Relaxed structures from a DFT study of CN adsorbed on Si-terminated IrSi(011) (axes b < a < c)

They can include metastable forms and reference structures, such as a clean host or a free molecule. Learned potentials proposed many of the starting structures, and made any amorphous part.

A slab (CIr48NSi48), relaxed in rev-vdW-DF2 with the first 48 atoms held:
98
Lattice="13.176 0 0 -5.5698 11.9409 0 0 0 22.5" pbc="T T F"
Si 6.923 2.416 6
Si -0.296 2.818 6
Si 2.237 5.401 6
Si 8.194 5.803 6
Si -2.449 8.386 6
Si 3.507 8.788 6
Si 6.04 11.371 6
Si -1.179 11.774 6
Ir 0.398 0.6 6.788
Ir 4.62 2.107 6.788
Ir 8.888 3.585 6.788
Ir -0.066 5.092 6.788
Ir 4.201 6.571 6.788
Ir 8.423 8.078 6.788
Ir -0.485 9.556 6.788
Ir 3.737 11.063 6.788
Ir 6.696 0.194 7.05
Ir 10.963 1.672 7.05
Ir 2.009 3.179 7.05
Ir 6.277 4.657 7.05
Ir -2.677 6.164 7.05
Ir 1.59 7.643 7.05
Ir 5.812 9.15 7.05
Ir -3.096 10.628 7.05
Si 2.703 0.961 7.837
Si 8.66 1.364 7.837
Si 11.193 3.947 7.837
Si 3.973 4.349 7.837
Si 6.506 6.932 7.837
Si -0.713 7.334 7.837
Si 1.82 9.917 7.837
Si 7.777 10.319 7.837
Si 12.434 0.724 8.916
Si 5.215 1.126 8.916
Si 7.747 3.709 8.916
Si 0.528 4.111 8.916
Si 3.061 6.694 8.916
Si 9.018 7.096 8.916
Si -1.625 9.68 8.916
Si 4.331 10.082 8.916
Ir 10.131 0.415 9.704
Ir 1.222 1.894 9.704
Ir 5.444 3.401 9.704
Ir 9.712 4.879 9.704
Ir 0.758 6.386 9.704
Ir 5.025 7.864 9.704
Ir -3.929 9.371 9.704
Ir 0.339 10.849 9.704
Ir 7.526 1.505 9.918
Ir -1.376 2.977 9.915
Ir 2.846 4.49 9.921
Ir 7.112 5.965 9.917
Ir -1.854 7.47 9.917
Ir 2.433 8.949 9.857
Ir 6.643 10.461 9.921
Ir -2.255 11.938 9.915
Si 3.519 2.269 10.747
Si 9.507 2.659 10.749
Si 0.109 8.647 10.703
Si 2.626 11.223 10.75
Si -4.549 11.609 10.744
Si -1.196 5.269 10.756
Si 4.798 5.644 10.78
Si 7.318 8.243 10.758
Si 1.491 5.472 11.834
Si 0.117 2.15 11.881
Si 6.141 2.514 11.886
Si 8.618 5.165 11.889
Si 3.968 8.134 11.87
Si -3.207 8.461 11.902
Si -0.751 11.087 11.898
Si 5.272 11.479 11.887
Ir 1.669 7.859 12.375
Ir 6.855 0.294 12.613
Ir 10.984 1.879 12.612
Ir 2.179 3.273 12.571
Ir 6.237 4.901 12.557
Ir 5.977 9.26 12.628
Ir -3.052 10.807 12.581
Ir -2.49 6.266 12.668
Ir 4.21 1.351 12.819
Ir 8.363 2.918 12.798
Ir -0.461 4.35 12.765
Ir 8.005 7.331 12.831
Ir -0.954 8.802 12.813
Ir 3.334 10.315 12.817
Ir 7.509 11.846 12.812
Ir 3.628 5.88 13.253
Si 9.104 0.67 13.405
Si 1.88 1.062 13.424
Si 10.365 4.062 13.426
Si 8.244 9.616 13.42
Si 1.003 9.99 13.408
Si 4.42 3.633 13.452
Si 5.688 7.063 13.497
Si -0.169 6.603 13.557
C 2.192 6.223 14.52
N 1.087 6.404 14.974

A slab (CIr48NSi48), relaxed in rev-vdW-DF2 with the first 48 atoms held:
98
Lattice="13.176 0 0 -5.5698 11.9409 0 0 0 22.5" pbc="T T F"
Si 6.923 2.416 6
Si -0.296 2.818 6
Si 2.237 5.401 6
Si 8.194 5.803 6
Si -2.449 8.386 6
Si 3.507 8.788 6
Si 6.04 11.371 6
Si -1.179 11.774 6
Ir 0.398 0.6 6.788
Ir 4.62 2.107 6.788
Ir 8.888 3.585 6.788
Ir -0.066 5.092 6.788
Ir 4.201 6.571 6.788
Ir 8.423 8.078 6.788
Ir -0.485 9.556 6.788
Ir 3.737 11.063 6.788
Ir 6.696 0.194 7.05
Ir 10.963 1.672 7.05
Ir 2.009 3.179 7.05
Ir 6.277 4.657 7.05
Ir -2.677 6.164 7.05
Ir 1.59 7.643 7.05
Ir 5.812 9.15 7.05
Ir -3.096 10.628 7.05
Si 2.703 0.961 7.837
Si 8.66 1.364 7.837
Si 11.193 3.947 7.837
Si 3.973 4.349 7.837
Si 6.506 6.932 7.837
Si -0.713 7.334 7.837
Si 1.82 9.917 7.837
Si 7.777 10.319 7.837
Si 12.434 0.724 8.916
Si 5.215 1.126 8.916
Si 7.747 3.709 8.916
Si 0.528 4.111 8.916
Si 3.061 6.694 8.916
Si 9.018 7.096 8.916
Si -1.625 9.68 8.916
Si 4.331 10.082 8.916
Ir 10.131 0.415 9.704
Ir 1.222 1.894 9.704
Ir 5.444 3.401 9.704
Ir 9.712 4.879 9.704
Ir 0.758 6.386 9.704
Ir 5.025 7.864 9.704
Ir -3.929 9.371 9.704
Ir 0.339 10.849 9.704
Ir 7.524 1.502 9.914
Ir -1.38 2.97 9.906
Ir 2.834 4.491 9.904
Ir 7.113 5.96 9.911
Ir -1.854 7.473 9.903
Ir 2.429 8.945 9.892
Ir 6.639 10.459 9.911
Ir -2.259 11.93 9.909
Si 3.516 2.272 10.736
Si -1.171 5.259 10.73
Si 4.814 5.639 10.737
Si 7.311 8.243 10.744
Si 0.134 8.619 10.725
Si 2.628 11.225 10.747
Si -4.556 11.607 10.741
Si 9.501 2.653 10.751
Si 0.105 2.137 11.879
Si 6.147 2.498 11.886
Si 8.599 5.131 11.887
Si 1.415 5.506 11.92
Si 3.92 8.124 11.876
Si -3.243 8.463 11.876
Si -0.767 11.095 11.887
Si 5.255 11.46 11.888
Ir 1.611 7.84 12.53
Ir 6.844 0.28 12.599
Ir 10.976 1.858 12.593
Ir 2.162 3.275 12.562
Ir 6.289 4.842 12.58
Ir -2.512 6.25 12.553
Ir 5.966 9.247 12.599
Ir -3.076 10.804 12.575
Ir 4.201 1.35 12.801
Ir 8.376 2.895 12.816
Ir -0.49 4.324 12.76
Ir 3.677 5.873 12.792
Ir 8 7.321 12.804
Ir -1.01 8.825 12.764
Ir 3.316 10.307 12.809
Ir 7.496 11.841 12.806
Si 9.097 0.648 13.411
Si 1.87 1.061 13.406
Si 4.407 3.638 13.402
Si 10.364 4.06 13.431
Si 5.659 7.029 13.415
Si 8.22 9.604 13.415
Si 0.971 9.984 13.419
Si -0.282 6.621 13.585
C -0.041 6.505 15.417
N 0.112 6.425 16.571

A slab (CIr48NSi48), relaxed in rev-vdW-DF2 with the first 48 atoms held:
98
Lattice="13.176 0 0 -5.5698 11.9409 0 0 0 22.5" pbc="T T F"
Si 6.923 2.416 6
Si -0.296 2.818 6
Si 2.237 5.401 6
Si 8.194 5.803 6
Si -2.449 8.386 6
Si 3.507 8.788 6
Si 6.04 11.371 6
Si -1.179 11.774 6
Ir 0.398 0.6 6.788
Ir 4.62 2.107 6.788
Ir 8.888 3.585 6.788
Ir -0.066 5.092 6.788
Ir 4.201 6.571 6.788
Ir 8.423 8.078 6.788
Ir -0.485 9.556 6.788
Ir 3.737 11.063 6.788
Ir 6.696 0.194 7.05
Ir 10.963 1.672 7.05
Ir 2.009 3.179 7.05
Ir 6.277 4.657 7.05
Ir -2.677 6.164 7.05
Ir 1.59 7.643 7.05
Ir 5.812 9.15 7.05
Ir -3.096 10.628 7.05
Si 2.703 0.961 7.837
Si 8.66 1.364 7.837
Si 11.193 3.947 7.837
Si 3.973 4.349 7.837
Si 6.506 6.932 7.837
Si -0.713 7.334 7.837
Si 1.82 9.917 7.837
Si 7.777 10.319 7.837
Si 12.434 0.724 8.916
Si 5.215 1.126 8.916
Si 7.747 3.709 8.916
Si 0.528 4.111 8.916
Si 3.061 6.694 8.916
Si 9.018 7.096 8.916
Si -1.625 9.68 8.916
Si 4.331 10.082 8.916
Ir 10.131 0.415 9.704
Ir 1.222 1.894 9.704
Ir 5.444 3.401 9.704
Ir 9.712 4.879 9.704
Ir 0.758 6.386 9.704
Ir 5.025 7.864 9.704
Ir -3.929 9.371 9.704
Ir 0.339 10.849 9.704
Ir 7.519 1.501 9.908
Ir -1.379 2.97 9.905
Ir 2.84 4.486 9.911
Ir -1.852 7.471 9.901
Ir 2.425 8.942 9.91
Ir 6.636 10.473 9.9
Ir -2.263 11.926 9.904
Ir 7.14 6.001 9.999
Si 3.509 2.267 10.732
Si 9.502 2.634 10.729
Si -1.16 5.247 10.724
Si 7.311 8.295 10.712
Si 0.126 8.618 10.726
Si 2.626 11.224 10.727
Si -4.555 11.605 10.736
Si 4.82 5.624 10.757
Si 0.095 2.118 11.877
Si 6.109 2.465 11.887
Si 8.566 5.003 11.868
Si 1.437 5.451 11.879
Si 3.889 8.072 11.875
Si -3.3 8.433 11.87
Si -0.808 11.059 11.875
Si 5.23 11.398 11.872
Ir -2.541 6.186 12.516
Ir 5.987 9.184 12.549
Ir 6.826 0.24 12.566
Ir 10.958 1.808 12.557
Ir 2.147 3.238 12.577
Ir 6.245 4.767 12.628
Ir 1.572 7.795 12.568
Ir -3.127 10.765 12.562
Ir 4.166 1.296 12.777
Ir 8.354 2.819 12.797
Ir -0.501 4.295 12.79
Ir 3.659 5.84 12.802
Ir 7.961 7.143 12.761
Ir -1.048 8.812 12.766
Ir 3.294 10.254 12.773
Ir 7.451 11.822 12.783
Si 9.086 0.585 13.409
Si 1.837 1.018 13.411
Si 4.384 3.573 13.427
Si 10.345 3.983 13.411
Si -0.306 6.584 13.389
Si 5.615 7.004 13.436
Si 0.94 9.973 13.402
Si 8.15 9.675 13.574
C 8.425 7.789 14.532
N 8.556 8.796 15.205

A slab (CIr48NSi48), relaxed in rev-vdW-DF2 with the first 48 atoms held:
98
Lattice="13.176 0 0 -5.5698 11.9409 0 0 0 22.5" pbc="T T F"
Si 6.923 2.416 6
Si -0.296 2.818 6
Si 2.237 5.401 6
Si 8.194 5.803 6
Si -2.449 8.386 6
Si 3.507 8.788 6
Si 6.04 11.371 6
Si -1.179 11.774 6
Ir 0.398 0.6 6.788
Ir 4.62 2.107 6.788
Ir 8.888 3.585 6.788
Ir -0.066 5.092 6.788
Ir 4.201 6.571 6.788
Ir 8.423 8.078 6.788
Ir -0.485 9.556 6.788
Ir 3.737 11.063 6.788
Ir 6.696 0.194 7.05
Ir 10.963 1.672 7.05
Ir 2.009 3.179 7.05
Ir 6.277 4.657 7.05
Ir -2.677 6.164 7.05
Ir 1.59 7.643 7.05
Ir 5.812 9.15 7.05
Ir -3.096 10.628 7.05
Si 2.703 0.961 7.837
Si 8.66 1.364 7.837
Si 11.193 3.947 7.837
Si 3.973 4.349 7.837
Si 6.506 6.932 7.837
Si -0.713 7.334 7.837
Si 1.82 9.917 7.837
Si 7.777 10.319 7.837
Si 12.434 0.724 8.916
Si 5.215 1.126 8.916
Si 7.747 3.709 8.916
Si 0.528 4.111 8.916
Si 3.061 6.694 8.916
Si 9.018 7.096 8.916
Si -1.625 9.68 8.916
Si 4.331 10.082 8.916
Ir 10.131 0.415 9.704
Ir 1.222 1.894 9.704
Ir 5.444 3.401 9.704
Ir 9.712 4.879 9.704
Ir 0.758 6.386 9.704
Ir 5.025 7.864 9.704
Ir -3.929 9.371 9.704
Ir 0.339 10.849 9.704
Ir 7.522 1.514 9.91
Ir -1.376 2.98 9.915
Ir 2.839 4.49 9.916
Ir -1.848 7.475 9.913
Ir 2.427 8.949 9.912
Ir 6.638 10.462 9.913
Ir -2.259 11.934 9.912
Ir 7.109 5.959 9.993
Si 3.505 2.283 10.739
Si 9.508 2.655 10.741
Si 4.823 5.631 10.749
Si 7.307 8.269 10.744
Si 0.131 8.623 10.746
Si 2.629 11.234 10.736
Si -1.176 5.263 10.755
Si -4.552 11.61 10.751
Si 0.105 2.154 11.887
Si 6.114 2.562 11.886
Si 8.639 5.157 11.874
Si 1.463 5.493 11.88
Si 3.925 8.128 11.872
Si -3.223 8.489 11.888
Si -0.77 11.108 11.882
Si 5.258 11.477 11.881
Ir 6.848 0.319 12.564
Ir 10.984 1.865 12.597
Ir 2.136 3.274 12.602
Ir -2.512 6.286 12.616
Ir 1.631 7.828 12.58
Ir 5.957 9.272 12.605
Ir -3.068 10.827 12.603
Ir 4.195 1.371 12.771
Ir 8.4 2.893 12.805
Ir -0.486 4.354 12.82
Ir 6.392 4.846 12.792
Ir 3.716 5.843 12.793
Ir 7.996 7.348 12.787
Ir -0.98 8.868 12.816
Ir 3.313 10.322 12.803
Ir 7.492 11.846 12.809
Si 9.1 0.656 13.413
Si 1.859 1.067 13.424
Si 10.369 4.06 13.423
Si -0.25 6.633 13.421
Si 5.633 7.094 13.438
Si 8.226 9.613 13.416
Si 0.991 10.037 13.406
Si 4.275 3.601 13.612
C 6.03 4.197 14.569
N 5.239 3.659 15.312
